Relaxed crystal structures

Mn3SiC (I4/mcm), relaxed in LDA:
{"group": "I4/mcm", "cell": {"a": 5.075, "c": 7.628}, "sites": [["Si", "4b", 0, 0.5, 0.25], ["C", "4c", 0, 0, 0], ["Mn", "4a", 0, 0, 0.25], ["Mn", "8h", 0.1774, 0.6774, 0]]}
